Computed properties of BaSr5N3H3 (P31m)

This crystal was derived from Ba2NH (P-3m1; itself a randomly generated crystal) by replacing 83.3% of the Ba by Sr in an ordered pattern.

Method
PBEsol: plane-wave DFT (VASP), gave the structure
HSE06: hybrid DFT (Quantum ESPRESSO), at the PBEsol geometry

Computing times, on virtual CPUs of a shared Intel Xeon server
Method | k-points | One run
PBEsol (VASP) | 4×4×4 | not given
HSE06 (Quantum ESPRESSO) | 2×2×2 | 3.7 min on 6 CPUs
One run is the wall time to compute the 12-atom cell from scratch, at fixed geometry with those k-points, plus any analysis of its bands, orbitals and charges, which differs between methods.

Structure
data_BaSr5N3H3
_symmetry_space_group_name_H-M 'P31m'
_symmetry_Int_Tables_number 157
_cell_length_a 6.442
_cell_length_b 6.442
_cell_length_c 6.5
_cell_angle_alpha 90
_cell_angle_beta 90
_cell_angle_gamma 120
loop_
_atom_site_label
_atom_site_fract_x
_atom_site_fract_y
_atom_site_fract_z
H1 0 0.3606 0.9976
N1 0 0.3367 0.5031
Sr1 0 0.665 0.7171
Sr2 0.3333 0.6667 0.2867
Ba1 0 0 0.273

Ba has 3 H at 2.93 and 3 N at 2.63 Å; Sr has 3 H at 2.68 to 2.89 and 3 N at 2.53 to 2.57 Å.

Properties
Property | Method and value
Band gap (eV) | PBEsol gives 1.86, HSE06 gives 2.68
Formation energy (eV/atom) | PBEsol gives −0.662
Volume per atom (Å³) | PBEsol gives 19.47
Mean static permittivity | PBEsol gives 16.4
Bulk modulus (GPa) | PBEsol gives 40
Harmonic-mean electron mass (m_e) | PBEsol gives 0.619
Mean electronic permittivity | PBEsol gives 6.55
Shear modulus (GPa) | PBEsol gives 24
Debye temperature from elasticity (K) | PBEsol gives 289

In PBEsol the gap is direct in this ordered cell; the valence edge is mainly N p.

Stability
At 0 K, PBEsol finds no imaginary vibration at the zone centre.